Relaxed structures from a DFT study of the reaction O-H* + MoO2Cl2 → O-MoO2Cl* + HCl (first ligand exchange) on hydroxylated bixbyite In2O3(111), with 3.4 bridging OH per nm²

They can include metastable forms and reference structures, such as a clean host or a free molecule. Learned potentials proposed many of the starting structures, and made any amorphous part.

A slab (Cl2H12In48MoO80), relaxed in r2SCAN+rVV10 with the first 49 atoms held:
143
Lattice="14.3236 0 0 -7.1618 12.4046 0 0 0 27.5" pbc="T T F"
H 4.276 0.312 6.001
H 11.913 3.546 6
H 5.291 8.563 6
H 0.086 6.326 6.257
H -1.729 9.163 6.256
H 1.632 9.319 6.257
O 4.125 0.157 6.938
O 12.12 3.493 6.937
O 5.232 8.755 6.94
O -0.043 6.332 7.211
O 1.694 9.202 7.21
O -1.659 9.272 7.21
O 3.449 5.996 7.621
O -3.697 6.417 7.621
O 0.241 12.394 7.621
O 8.838 3.029 7.812
O 5.363 3.233 7.812
O 7.277 6.14 7.812
O 10.528 0.131 7.859
O 2.008 3.218 7.858
O 8.942 9.053 7.859
In -1.904 5.331 8.169
In 3.492 8.091 8.17
In -1.595 11.385 8.169
In 3.666 1.933 8.328
In 7.031 1.986 8.265
In 10.812 2.209 8.328
In 9.084 5.096 8.264
In 5.364 5.319 8.264
In 7 8.26 8.328
In -0.003 8.269 8.389
In 1.7 5.216 8.525
In -3.497 8.32 8.525
In 1.79 11.269 8.525
In 0.347 2.245 8.673
In -5.394 10.978 8.673
In 5.04 11.583 8.672
O 1.87 0.644 8.817
O 12.826 1.298 8.816
O 6.782 10.46 8.818
O -0.257 4.351 9.133
O 3.517 10.007 9.134
O -3.268 10.448 9.133
O 5.279 0.783 9.196
O 11.002 4.181 9.196
O 5.197 7.437 9.195
O -1.653 7.294 9.305
O 1.667 7.327 9.305
O -0.021 10.185 9.306
O 7.332 2.226 10.336
O 5.463 4.942 10.321
O 8.726 5.184 10.339
O 3.476 2.353 10.516
O 7.454 8.208 10.525
O 10.543 1.828 10.555
O 1.943 4.889 10.683
O -3.908 8.267 10.685
O 1.955 11.65 10.717
O 0.302 2.03 10.838
O -5.562 11.142 10.84
O 5.255 11.648 10.847
In 12.555 1.354 11.136
In 2.06 0.874 11.154
In 5.4 1.305 11.19
In 10.498 4.029 11.21
In 5.573 7.068 11.205
In 6.888 10.183 11.163
In 0.009 4.151 11.305
In -3.585 10.328 11.303
In 3.571 10.326 11.323
In 7.165 4.114 11.367
In 8.76 1.179 11.544
In 3.82 4.231 11.452
In 1.792 6.936 11.456
In 8.906 6.973 11.463
In -2.06 7.385 11.454
In 0.266 10.485 11.47
O -0.287 6.259 11.771
O 1.89 9.03 11.791
O -1.61 9.533 11.763
O -1.92 3.392 11.926
O 5.198 9.042 11.941
O -3.265 12.386 11.938
O 6.857 0.077 12.122
O 10.842 5.912 12.132
O 3.77 6.42 12.109
O 5.583 3.052 12.365
O 8.892 3.257 12.397
O 7.004 6.016 12.374
O 1.652 0.994 13.294
O 12.72 0.956 13.268
O 7.202 10.478 13.297
O 0.283 3.963 13.478
O 3.32 4.089 13.456
O 9.031 7.465 13.464
O -3.9 10.184 13.456
O 3.606 10.675 13.51
O 9.075 0.738 13.648
O 1.497 6.99 13.795
O -1.862 7.621 13.783
O 0.34 10.26 13.777
In -1.792 9.679 13.943
In -0.332 6.051 13.957
In 2.085 9.085 13.995
In -1.653 3.091 14.083
In 5.381 9.409 14.109
In -3.722 12.344 14.092
In -7.122 12.394 14.21
In 7.139 0.07 14.279
In 10.983 0.221 14.349
In 3.508 6.069 14.319
In 10.662 6.339 14.328
In 5.199 3.205 14.439
In 1.896 2.948 14.472
In 8.953 2.951 14.485
In 7.288 6.284 14.451
In 8.76 9.282 14.455
O 3.824 8.129 14.708
O 7.007 2.174 14.848
O -1.982 5.074 14.781
O -1.888 11.589 14.798
O 10.923 2.294 14.936
O 8.965 5.041 14.891
O 5.47 5.256 14.885
O 3.67 1.843 15.026
O 6.934 8.297 15.036
O 0.039 1.949 15.39
O -5.467 11.409 15.393
O 5.544 11.457 15.358
O 2.182 4.797 15.685
O -4.078 8.136 15.678
H -0.104 1.962 16.342
O 1.682 9.492 16.272
H 5.498 11.377 16.318
H -5.396 11.533 16.345
O 2.906 12.001 16.32
O 0.393 11.976 16.444
H 2.302 4.806 16.638
H -4.17 8.016 16.627
H -0.484 11.818 16.817
Mo 1.895 10.911 17.197
Cl 3.584 10.256 18.638
Cl 0.487 10.947 19.068

A slab (Cl2H12In48MoO80), relaxed in r2SCAN+rVV10 with the first 49 atoms held:
143
Lattice="14.3236 0 0 -7.1618 12.4046 0 0 0 27.5" pbc="T T F"
H 4.276 0.312 6.001
H 11.913 3.546 6
H 5.291 8.563 6
H 0.086 6.326 6.257
H -1.729 9.163 6.256
H 1.632 9.319 6.257
O 4.125 0.157 6.938
O 12.12 3.493 6.937
O 5.232 8.755 6.94
O -0.043 6.332 7.211
O 1.694 9.202 7.21
O -1.659 9.272 7.21
O 3.449 5.996 7.621
O -3.697 6.417 7.621
O 0.241 12.394 7.621
O 8.838 3.029 7.812
O 5.363 3.233 7.812
O 7.277 6.14 7.812
O 10.528 0.131 7.859
O 2.008 3.218 7.858
O 8.942 9.053 7.859
In -1.904 5.331 8.169
In 3.492 8.091 8.17
In -1.595 11.385 8.169
In 3.666 1.933 8.328
In 7.031 1.986 8.265
In 10.812 2.209 8.328
In 9.084 5.096 8.264
In 5.364 5.319 8.264
In 7 8.26 8.328
In -0.003 8.269 8.389
In 1.7 5.216 8.525
In -3.497 8.32 8.525
In 1.79 11.269 8.525
In 0.347 2.245 8.673
In -5.394 10.978 8.673
In 5.04 11.583 8.672
O 1.87 0.644 8.817
O 12.826 1.298 8.816
O 6.782 10.46 8.818
O -0.257 4.351 9.133
O 3.517 10.007 9.134
O -3.268 10.448 9.133
O 5.279 0.783 9.196
O 11.002 4.181 9.196
O 5.197 7.437 9.195
O -1.653 7.294 9.305
O 1.667 7.327 9.305
O -0.021 10.185 9.306
O 7.298 2.253 10.33
O 5.423 4.937 10.337
O 8.717 5.209 10.321
O 10.547 1.842 10.516
O 3.487 2.346 10.538
O 7.446 8.227 10.517
O 1.943 4.872 10.708
O -3.909 8.278 10.68
O 1.956 11.646 10.684
O -5.559 11.151 10.85
O 5.258 11.647 10.844
O 0.292 2.021 10.855
In 2.058 0.882 11.168
In 5.414 1.292 11.213
In 12.529 1.347 11.167
In 10.493 4.056 11.203
In 5.547 7.061 11.209
In 6.88 10.185 11.166
In -0.019 4.151 11.299
In -3.58 10.328 11.296
In 3.571 10.339 11.312
In 7.151 4.14 11.366
In 0.265 10.488 11.447
In 8.757 1.202 11.452
In 3.813 4.2 11.52
In 1.78 6.925 11.46
In 8.897 6.992 11.451
In -2.064 7.395 11.454
O -0.299 6.263 11.767
O 1.889 9.027 11.776
O -1.605 9.533 11.765
O -1.946 3.39 11.938
O 5.179 9.025 11.946
O -3.273 12.385 11.951
O 6.874 0.048 12.114
O 10.834 5.938 12.13
O 3.75 6.375 12.162
O 7.013 6.048 12.344
O 5.6 3.045 12.416
O 8.881 3.327 12.364
O 12.652 0.959 13.305
O 7.166 10.518 13.289
O 9.14 0.841 13.445
O 1.708 1.032 13.355
O 0.239 3.983 13.458
O 9.019 7.505 13.453
O -3.881 10.16 13.458
O 3.605 10.677 13.48
O 3.38 3.952 13.572
O 1.486 6.991 13.792
O -1.864 7.63 13.8
O 0.352 10.213 13.804
In -1.771 9.691 13.947
In -0.356 6.052 13.956
In 2.101 9.112 13.959
In -1.722 3.071 14.109
In 5.35 9.435 14.11
In -3.73 12.256 14.083
In -0.008 0.021 14.214
In 7.332 0.011 14.301
In 3.48 6.077 14.349
In 10.644 6.358 14.33
In 8.964 2.961 14.438
In 7.304 6.343 14.42
In 10.832 0.182 14.468
In 1.79 2.987 14.487
In 5.312 3.272 14.52
In 8.738 9.309 14.467
O -1.813 11.648 14.72
O 7.06 2.111 14.844
O -2.015 5.069 14.768
O 5.473 5.367 14.778
O 3.765 8.169 14.778
O 8.947 5.059 14.861
O 10.877 2.274 15.031
O 6.905 8.34 15.027
O 3.629 1.737 15.314
O -5.529 11.385 15.337
O -0.007 1.977 15.364
O 5.456 11.482 15.395
O 2.081 4.833 15.666
O -4.121 8.13 15.675
O 1.915 11.901 15.677
H 0.054 1.98 16.33
H 5.532 11.375 16.35
H -5.243 11.526 16.257
H 2.234 4.771 16.615
H -4.141 8.061 16.634
H 1.846 12.032 16.627
Cl 5.072 3.358 17.141
O -3.817 12.206 17.196
Mo 3.431 1.506 17.257
O 1.847 2.111 17.418
Cl 4.157 1.558 19.461

A slab (Cl2H12In48MoO80), relaxed in r2SCAN+rVV10 with the first 49 atoms held:
143
Lattice="14.3236 0 0 -7.1618 12.4046 0 0 0 27.5" pbc="T T F"
H 4.276 0.312 6.001
H 11.913 3.546 6
H 5.291 8.563 6
H 0.086 6.326 6.257
H -1.729 9.163 6.256
H 1.632 9.319 6.257
O 4.125 0.157 6.938
O 12.12 3.493 6.937
O 5.232 8.755 6.94
O -0.043 6.332 7.211
O 1.694 9.202 7.21
O -1.659 9.272 7.21
O 3.449 5.996 7.621
O -3.697 6.417 7.621
O 0.241 12.394 7.621
O 8.838 3.029 7.812
O 5.363 3.233 7.812
O 7.277 6.14 7.812
O 10.528 0.131 7.859
O 2.008 3.218 7.858
O 8.942 9.053 7.859
In -1.904 5.331 8.169
In 3.492 8.091 8.17
In -1.595 11.385 8.169
In 3.666 1.933 8.328
In 7.031 1.986 8.265
In 10.812 2.209 8.328
In 9.084 5.096 8.264
In 5.364 5.319 8.264
In 7 8.26 8.328
In -0.003 8.269 8.389
In 1.7 5.216 8.525
In -3.497 8.32 8.525
In 1.79 11.269 8.525
In 0.347 2.245 8.673
In -5.394 10.978 8.673
In 5.04 11.583 8.672
O 1.87 0.644 8.817
O 12.826 1.298 8.816
O 6.782 10.46 8.818
O -0.257 4.351 9.133
O 3.517 10.007 9.134
O -3.268 10.448 9.133
O 5.279 0.783 9.196
O 11.002 4.181 9.196
O 5.197 7.437 9.195
O -1.653 7.294 9.305
O 1.667 7.327 9.305
O -0.021 10.185 9.306
O 7.318 2.231 10.318
O 5.457 4.95 10.324
O 8.73 5.242 10.339
O 10.56 1.846 10.517
O 3.481 2.341 10.515
O 7.443 8.204 10.548
O 1.945 4.886 10.684
O -3.923 8.279 10.717
O 1.961 11.643 10.68
O 0.294 2.029 10.843
O -5.553 11.14 10.845
O 5.267 11.646 10.845
In 2.06 0.877 11.165
In 5.427 1.272 11.204
In 12.538 1.36 11.161
In 10.495 4.077 11.213
In 5.569 7.072 11.216
In 6.895 10.187 11.162
In 0.005 4.144 11.311
In 7.168 4.119 11.335
In -3.562 10.34 11.3
In 3.575 10.338 11.297
In 1.792 6.927 11.448
In 8.773 1.192 11.453
In 3.823 4.21 11.451
In 8.879 7.004 11.546
In -2.061 7.397 11.465
In 0.276 10.483 11.457
O -0.29 6.259 11.778
O 1.903 9.022 11.768
O -1.593 9.528 11.77
O -1.941 3.426 11.942
O -3.256 12.385 11.942
O 5.203 9.05 11.963
O 6.892 0.042 12.134
O 3.77 6.417 12.116
O 10.778 5.984 12.192
O 8.885 3.3 12.346
O 5.602 3.034 12.357
O 6.991 5.991 12.395
O 1.671 0.976 13.301
O 12.69 0.964 13.271
O 7.221 10.451 13.309
O 3.327 4.058 13.446
O 9.164 0.826 13.453
O 0.287 3.95 13.477
O -3.846 10.191 13.46
O 3.57 10.691 13.462
O 8.794 7.477 13.633
O 1.521 6.99 13.809
O -1.851 7.619 13.793
O 0.384 10.187 13.806
In -0.312 6.033 13.963
In 2.136 9.081 13.95
In -1.745 9.681 13.961
In -1.664 3.061 14.107
In 5.326 9.575 14.093
In -3.65 12.35 14.108
In 0.021 0.014 14.202
In 3.522 6.042 14.305
In 0.189 12.391 14.333
In 9.022 2.856 14.418
In 5.235 3.118 14.432
In -3.632 6.359 14.377
In 10.865 0.183 14.487
In 1.903 2.936 14.473
In 7.38 5.969 14.474
In 8.834 9.374 14.499
O 3.881 8.145 14.707
O 9.141 4.917 14.799
O -1.959 5.064 14.785
O -1.77 11.608 14.763
O 7.072 2.107 14.852
O 5.47 5.184 14.852
O 3.682 1.831 15.043
O 10.949 2.246 15.038
O 5.476 11.555 15.312
O 0.06 1.952 15.393
O -5.435 11.439 15.39
O 6.87 8.935 15.51
O 2.208 4.802 15.676
O -3.999 8.195 15.662
O 1.938 11.918 15.678
H 5.501 11.214 16.239
H -0.084 1.932 16.346
H -5.403 11.503 16.352
O 7.53 6.655 16.522
H 2.367 4.802 16.625
H -4.176 8.073 16.603
H 1.895 11.908 16.638
Mo 6.922 8.146 17.226
Cl 5.273 9.936 17.765
O 8.263 8.808 18.001
Cl 5.635 6.984 18.756

A slab (Cl2H12In48MoO80), relaxed in r2SCAN+rVV10 with the first 49 atoms held:
143
Lattice="14.3236 0 0 -7.1618 12.4046 0 0 0 27.5" pbc="T T F"
H 4.276 0.312 6.001
H 11.913 3.546 6
H 5.291 8.563 6
H 0.086 6.326 6.257
H -1.729 9.163 6.256
H 1.632 9.319 6.257
O 4.125 0.157 6.938
O 12.12 3.493 6.937
O 5.232 8.755 6.94
O -0.043 6.332 7.211
O 1.694 9.202 7.21
O -1.659 9.272 7.21
O 3.449 5.996 7.622
O -3.696 6.416 7.621
O 0.241 12.394 7.621
O 8.838 3.029 7.812
O 5.363 3.233 7.812
O 7.277 6.14 7.812
O 10.528 0.13 7.859
O 2.008 3.218 7.858
O 8.942 9.052 7.859
In -1.904 5.331 8.169
In 3.492 8.091 8.17
In -1.595 11.385 8.169
In 3.666 1.933 8.328
In 7.031 1.986 8.265
In 10.812 2.209 8.328
In 9.084 5.096 8.264
In 5.364 5.319 8.264
In 7 8.26 8.328
In -0.003 8.269 8.389
In 1.7 5.216 8.525
In -3.497 8.32 8.525
In 1.79 11.269 8.525
In 0.347 2.245 8.673
In -5.394 10.978 8.673
In 5.04 11.583 8.672
O 1.87 0.644 8.817
O 12.826 1.298 8.816
O 6.782 10.46 8.818
O -0.257 4.351 9.133
O 3.517 10.007 9.134
O -3.268 10.448 9.133
O 5.279 0.783 9.196
O 11.002 4.181 9.196
O 5.198 7.437 9.195
O -1.653 7.294 9.305
O 1.667 7.327 9.305
O -0.021 10.185 9.306
O 7.327 2.247 10.325
O 5.456 4.941 10.322
O 8.72 5.185 10.335
O 10.551 1.828 10.547
O 3.475 2.353 10.524
O 7.448 8.215 10.529
O 1.946 4.894 10.682
O -3.915 8.268 10.686
O 1.958 11.647 10.712
O 0.311 2.031 10.837
O -5.557 11.14 10.851
O 5.25 11.648 10.851
In 12.567 1.359 11.118
In 2.063 0.869 11.169
In 5.386 1.32 11.184
In 10.497 4.03 11.207
In 5.571 7.07 11.206
In 6.887 10.189 11.176
In 0.014 4.154 11.304
In -3.578 10.324 11.317
In 3.563 10.312 11.324
In 7.163 4.122 11.367
In 8.76 1.186 11.503
In 3.816 4.24 11.456
In 1.789 6.947 11.468
In 8.9 6.975 11.465
In -2.068 7.372 11.454
In 0.261 10.473 11.459
O -0.284 6.25 11.764
O 1.897 9.033 11.819
O -1.618 9.522 11.76
O -1.92 3.389 11.927
O 5.197 9.045 11.944
O -3.256 12.385 11.96
O 6.867 0.103 12.073
O 10.818 5.904 12.126
O 3.769 6.426 12.114
O 5.595 3.054 12.375
O 8.892 3.243 12.39
O 6.997 6.016 12.375
O 12.75 0.967 13.248
O 1.659 0.989 13.308
O 7.183 10.489 13.325
O 0.288 3.957 13.476
O 3.323 4.1 13.458
O 9.009 7.468 13.467
O -3.873 10.188 13.494
O 3.608 10.683 13.522
O 9.095 0.745 13.629
O -1.884 7.57 13.728
O 0.313 10.303 13.695
O 1.482 7.003 13.8
In -0.339 6.045 13.958
In -1.781 9.626 13.966
In -1.642 3.086 14.086
In 2.038 9.116 14.069
In 5.367 9.395 14.107
In -3.707 12.339 14.12
In 7.167 0.077 14.191
In -7.113 12.398 14.234
In 11.015 0.232 14.259
In 3.495 6.084 14.324
In 10.654 6.33 14.33
In 5.202 3.226 14.439
In 1.905 2.949 14.47
In 8.964 2.954 14.477
In 7.289 6.294 14.456
In 8.768 9.275 14.485
O 3.802 8.141 14.716
O -1.989 5.049 14.78
O -1.827 11.607 14.813
O 7.016 2.177 14.889
O 8.96 5.027 14.869
O 5.467 5.27 14.889
O 3.687 1.851 15.009
O 10.928 2.248 14.958
O 6.921 8.306 15.037
O 0.042 1.95 15.395
O -5.466 11.405 15.408
O 5.469 11.541 15.391
O 2.189 4.793 15.68
O -4.201 8.012 15.7
H -0.093 1.966 16.349
O -1.561 9.371 16.256
H -3.602 8.301 16.396
H -5.315 11.529 16.353
H 5.469 11.472 16.352
Cl 1.415 9.75 16.514
O 0.193 12.344 16.475
H 6.983 0.837 16.579
H 2.249 4.836 16.638
Mo -0.978 10.826 17.013
Cl -2.827 12.096 17.597
O -0.636 10.398 18.591

A slab (ClH11In48MoO80), relaxed in r2SCAN+rVV10 with the first 49 atoms held:
141
Lattice="14.3236 0 0 -7.1618 12.4046 0 0 0 27.5" pbc="T T F"
H 4.276 0.312 6.001
H 11.913 3.546 6
H 5.291 8.563 6
H 0.086 6.326 6.257
H -1.729 9.163 6.256
H 1.632 9.319 6.257
O 4.125 0.157 6.938
O 12.12 3.493 6.937
O 5.232 8.755 6.94
O -0.043 6.332 7.211
O 1.694 9.202 7.21
O -1.659 9.272 7.21
O 3.449 5.996 7.621
O -3.697 6.417 7.621
O 0.241 12.394 7.621
O 8.838 3.029 7.812
O 5.363 3.233 7.812
O 7.277 6.14 7.812
O 10.528 0.131 7.859
O 2.008 3.218 7.858
O 8.942 9.053 7.859
In -1.904 5.331 8.169
In 3.492 8.091 8.17
In -1.595 11.385 8.169
In 3.666 1.933 8.328
In 7.031 1.986 8.265
In 10.812 2.209 8.328
In 9.084 5.096 8.264
In 5.364 5.319 8.264
In 7 8.26 8.328
In -0.003 8.269 8.389
In 1.7 5.216 8.525
In -3.497 8.32 8.525
In 1.79 11.269 8.525
In 0.347 2.245 8.673
In -5.394 10.978 8.673
In 5.04 11.583 8.672
O 1.87 0.644 8.817
O 12.826 1.298 8.816
O 6.782 10.46 8.818
O -0.257 4.351 9.133
O 3.517 10.007 9.134
O -3.268 10.448 9.133
O 5.279 0.783 9.196
O 11.002 4.181 9.196
O 5.197 7.437 9.195
O -1.653 7.294 9.305
O 1.667 7.327 9.305
O -0.021 10.185 9.306
O 7.336 2.224 10.338
O 5.464 4.94 10.321
O 8.726 5.178 10.34
O 3.477 2.357 10.512
O 7.453 8.204 10.524
O 10.541 1.827 10.559
O 1.942 4.892 10.684
O -3.909 8.264 10.683
O 1.957 11.649 10.723
O 0.3 2.03 10.837
O -5.562 11.142 10.835
O 5.254 11.647 10.848
In 2.061 0.874 11.143
In 12.553 1.353 11.137
In 5.4 1.307 11.187
In 10.498 4.024 11.21
In 5.574 7.067 11.205
In 6.888 10.181 11.156
In 0.009 4.153 11.304
In -3.586 10.326 11.299
In 3.569 10.327 11.332
In 7.165 4.109 11.368
In 3.819 4.233 11.45
In 1.792 6.942 11.459
In 8.906 6.969 11.461
In -2.06 7.384 11.452
In 0.269 10.483 11.477
In 8.763 1.174 11.56
O -0.285 6.261 11.773
O 1.893 9.032 11.808
O -1.608 9.53 11.758
O -1.919 3.392 11.928
O 5.198 9.043 11.938
O -3.266 12.386 11.926
O 6.862 0.083 12.117
O 10.843 5.908 12.13
O 3.769 6.421 12.107
O 5.583 3.05 12.367
O 8.893 3.247 12.404
O 7.002 6.011 12.374
O 1.653 1.003 13.28
O 12.715 0.958 13.27
O 7.214 10.47 13.281
O -3.905 10.175 13.443
O 0.282 3.966 13.477
O 3.32 4.095 13.454
O 9.029 7.455 13.464
O 3.607 10.678 13.527
O 9.068 0.724 13.687
O 1.496 6.994 13.806
O -1.865 7.618 13.783
O 0.335 10.27 13.781
In -1.793 9.678 13.937
In -0.333 6.052 13.957
In 2.082 9.09 14.027
In -1.652 3.089 14.083
In 5.388 9.407 14.103
In -3.73 12.348 14.079
In -7.111 12.394 14.184
In 7.097 0.086 14.274
In 3.509 6.072 14.316
In 10.663 6.334 14.326
In 10.993 0.215 14.38
In 5.193 3.208 14.44
In 8.762 9.279 14.445
In 8.954 2.945 14.491
In 1.895 2.953 14.468
In 7.29 6.281 14.45
O 3.835 8.124 14.704
O -1.982 5.071 14.784
O -1.903 11.594 14.752
O 7.002 2.179 14.855
O 8.966 5.035 14.897
O 5.47 5.256 14.891
O 3.663 1.848 15.021
O 10.925 2.291 14.95
O 6.939 8.295 15.038
O 5.603 11.433 15.326
O 0.041 1.949 15.382
O -5.455 11.414 15.377
O 2.183 4.796 15.689
O -4.078 8.132 15.675
H -0.099 1.96 16.335
O 1.743 9.576 16.268
H 5.521 11.402 16.284
H -5.374 11.553 16.326
O 0.444 12.023 16.463
O 3.203 11.964 16.484
H 2.33 4.786 16.639
H -4.174 8.014 16.625
Mo 1.789 11.121 17.047
Cl 1.763 10.92 19.302

A slab (ClH11In48MoO80), relaxed in r2SCAN+rVV10 with the first 49 atoms held:
141
Lattice="14.3236 0 0 -7.1618 12.4046 0 0 0 27.5" pbc="T T F"
H 4.276 0.312 6.001
H 11.913 3.546 6
H 5.291 8.563 6
H 0.086 6.326 6.257
H -1.729 9.163 6.256
H 1.632 9.319 6.257
O 4.125 0.157 6.938
O 12.12 3.493 6.937
O 5.232 8.755 6.94
O -0.043 6.332 7.211
O 1.694 9.202 7.21
O -1.659 9.272 7.21
O 3.449 5.996 7.621
O -3.697 6.417 7.621
O 0.241 12.394 7.621
O 8.838 3.029 7.812
O 5.363 3.233 7.812
O 7.277 6.14 7.812
O 10.528 0.131 7.859
O 2.008 3.218 7.858
O 8.942 9.053 7.859
In -1.904 5.331 8.169
In 3.492 8.091 8.17
In -1.595 11.385 8.169
In 3.666 1.933 8.328
In 7.031 1.986 8.265
In 10.812 2.209 8.328
In 9.084 5.096 8.264
In 5.364 5.319 8.264
In 7 8.26 8.328
In -0.003 8.269 8.389
In 1.7 5.216 8.525
In -3.497 8.32 8.525
In 1.79 11.269 8.525
In 0.347 2.245 8.673
In -5.394 10.978 8.673
In 5.04 11.583 8.672
O 1.87 0.644 8.817
O 12.826 1.298 8.816
O 6.782 10.46 8.818
O -0.257 4.351 9.133
O 3.517 10.007 9.134
O -3.268 10.448 9.133
O 5.279 0.783 9.196
O 11.002 4.181 9.196
O 5.197 7.437 9.195
O -1.653 7.294 9.305
O 1.667 7.327 9.305
O -0.021 10.185 9.306
O 7.332 2.235 10.331
O 5.469 4.938 10.321
O 8.723 5.183 10.34
O 3.478 2.357 10.511
O 7.454 8.208 10.529
O 10.544 1.827 10.552
O 1.944 4.887 10.68
O -3.908 8.271 10.69
O 1.96 11.642 10.722
O 0.304 2.036 10.833
O -5.565 11.137 10.844
O 5.251 11.651 10.849
In 2.057 0.874 11.141
In 12.561 1.364 11.113
In 5.4 1.303 11.188
In 10.495 4.033 11.208
In 5.579 7.062 11.202
In 6.887 10.186 11.163
In 0.008 4.158 11.303
In -3.576 10.326 11.318
In 3.568 10.316 11.316
In 7.166 4.113 11.373
In 3.822 4.231 11.445
In 8.756 1.178 11.529
In 1.792 6.934 11.457
In 8.908 6.973 11.47
In -2.061 7.395 11.464
In 0.262 10.48 11.489
O -0.288 6.258 11.762
O 1.893 9.031 11.804
O -1.607 9.541 11.796
O -1.923 3.395 11.927
O 5.198 9.043 11.926
O -3.278 12.39 11.912
O 6.88 0.087 12.103
O 10.829 5.91 12.129
O 3.775 6.416 12.096
O 5.591 3.042 12.374
O 8.897 3.242 12.399
O 7.003 6.012 12.38
O 12.74 0.972 13.239
O 1.64 1.002 13.285
O 7.173 10.491 13.315
O 3.325 4.087 13.447
O 0.282 3.969 13.476
O 9.016 7.46 13.477
O -3.912 10.19 13.475
O 3.624 10.673 13.526
O 9.082 0.732 13.657
O -1.879 7.601 13.748
O 1.504 6.971 13.778
O 0.36 10.265 13.818
In -0.341 6.061 13.951
In 2.098 9.062 14.012
In -1.796 9.669 14.024
In -1.648 3.097 14.083
In 5.391 9.389 14.088
In -3.741 12.369 14.066
In 0.037 0.001 14.215
In 7.128 0.093 14.267
In 11.009 0.237 14.25
In 3.517 6.056 14.308
In -3.659 6.337 14.328
In 5.2 3.194 14.446
In 8.959 2.95 14.488
In 1.894 2.964 14.47
In 7.295 6.283 14.46
In 8.765 9.281 14.473
O 3.855 8.105 14.669
O -1.898 11.675 14.663
O -1.983 5.063 14.787
O 7.021 2.172 14.87
O 8.972 5.028 14.882
O 5.479 5.244 14.89
O 3.648 1.862 15.036
O 10.931 2.254 14.96
O 6.935 8.303 15.044
O 0.031 1.958 15.387
O -5.495 11.417 15.404
O 5.466 11.56 15.393
O 2.188 4.805 15.687
O -4.15 8.063 15.681
O 1.67 9.186 16.25
O -1.143 9.4 16.246
H -0.111 1.978 16.339
H 5.488 11.512 16.354
H -5.406 11.557 16.353
O 0.538 11.751 16.357
H -3.674 8.279 16.487
H 2.35 4.793 16.634
Mo 0.326 10.1 16.854
Cl 0.317 9.994 19.113

A slab (ClH11In48MoO80), relaxed in r2SCAN+rVV10 with the first 49 atoms held:
141
Lattice="14.3236 0 0 -7.1618 12.4046 0 0 0 27.5" pbc="T T F"
H 4.276 0.312 6.001
H 11.913 3.546 6
H 5.291 8.563 6
H 0.086 6.326 6.257
H -1.729 9.163 6.256
H 1.632 9.319 6.257
O 4.125 0.157 6.938
O 12.12 3.493 6.937
O 5.232 8.755 6.94
O -0.043 6.332 7.211
O 1.694 9.202 7.21
O -1.659 9.272 7.21
O 3.449 5.996 7.621
O -3.697 6.417 7.621
O 0.241 12.394 7.621
O 8.838 3.029 7.812
O 5.363 3.233 7.812
O 7.277 6.14 7.812
O 10.528 0.131 7.859
O 2.008 3.218 7.858
O 8.942 9.053 7.859
In -1.904 5.331 8.169
In 3.492 8.091 8.17
In -1.595 11.385 8.169
In 3.666 1.933 8.328
In 7.031 1.986 8.265
In 10.812 2.209 8.328
In 9.084 5.096 8.264
In 5.364 5.319 8.264
In 7 8.26 8.328
In -0.003 8.269 8.389
In 1.7 5.216 8.525
In -3.497 8.32 8.525
In 1.79 11.269 8.525
In 0.347 2.245 8.673
In -5.394 10.978 8.673
In 5.04 11.583 8.672
O 1.87 0.644 8.817
O 12.826 1.298 8.816
O 6.782 10.46 8.818
O -0.257 4.351 9.133
O 3.517 10.007 9.134
O -3.268 10.448 9.133
O 5.279 0.783 9.196
O 11.002 4.181 9.196
O 5.197 7.437 9.195
O -1.653 7.294 9.305
O 1.667 7.327 9.305
O -0.021 10.185 9.306
O 7.328 2.241 10.328
O 5.466 4.942 10.321
O 8.727 5.195 10.337
O 10.547 1.833 10.543
O 3.478 2.35 10.519
O 7.45 8.216 10.53
O 1.944 4.886 10.683
O -3.91 8.271 10.686
O 1.959 11.644 10.71
O 0.305 2.03 10.837
O -5.565 11.141 10.847
O 5.246 11.648 10.852
In 12.557 1.359 11.121
In 2.061 0.873 11.162
In 5.403 1.302 11.192
In 10.501 4.039 11.209
In 5.573 7.069 11.205
In 6.882 10.189 11.17
In 0.009 4.151 11.306
In -3.585 10.329 11.308
In 3.561 10.315 11.325
In 7.167 4.122 11.369
In 8.757 1.186 11.506
In 3.824 4.228 11.451
In 1.795 6.931 11.46
In 8.905 6.98 11.466
In -2.059 7.388 11.454
In 0.268 10.482 11.471
O -0.292 6.254 11.771
O 1.894 9.022 11.802
O -1.615 9.53 11.763
O -1.923 3.392 11.931
O 5.194 9.045 11.943
O -3.263 12.384 11.941
O 6.868 0.081 12.11
O 10.842 5.92 12.134
O 3.777 6.411 12.106
O 5.593 3.05 12.367
O 8.896 3.272 12.391
O 7.006 6.024 12.376
O 12.731 0.961 13.249
O 1.655 0.986 13.304
O 7.177 10.484 13.32
O 0.283 3.953 13.479
O 3.329 4.077 13.455
O 9.031 7.471 13.47
O -3.895 10.191 13.473
O 3.59 10.662 13.539
O 9.105 0.763 13.575
O 0.34 10.26 13.742
O 1.505 6.959 13.778
O -1.856 7.618 13.792
In -1.777 9.679 13.948
In -0.333 6.043 13.957
In 2.061 9.054 14.031
In -1.651 3.082 14.088
In 5.373 9.394 14.108
In -3.698 12.341 14.102
In -7.125 12.399 14.225
In 7.187 0.052 14.276
In 10.985 0.228 14.272
In 3.517 6.052 14.317
In -3.659 6.341 14.33
In 5.216 3.185 14.441
In 1.903 2.941 14.469
In 8.961 2.942 14.474
In 7.294 6.281 14.454
In 8.761 9.284 14.469
O 3.833 8.107 14.7
O -1.987 5.06 14.777
O -1.842 11.597 14.785
O 7.029 2.146 14.851
O 8.973 5.032 14.886
O 5.483 5.237 14.886
O 3.677 1.838 15.028
O 10.925 2.252 14.969
O 6.933 8.296 15.042
O 0.032 1.947 15.392
O -5.481 11.406 15.406
O 5.461 11.53 15.376
O 2.189 4.782 15.684
O -4.086 8.124 15.681
O 1.308 12.016 16.104
O 1.517 9.213 16.222
H -0.116 1.956 16.344
H 5.403 11.448 16.336
H -5.401 11.526 16.359
H 2.308 4.79 16.638
H -4.114 8.039 16.638
Mo 1.575 10.663 17.191
Cl 3.64 10.882 18.165
O 0.356 10.588 18.356
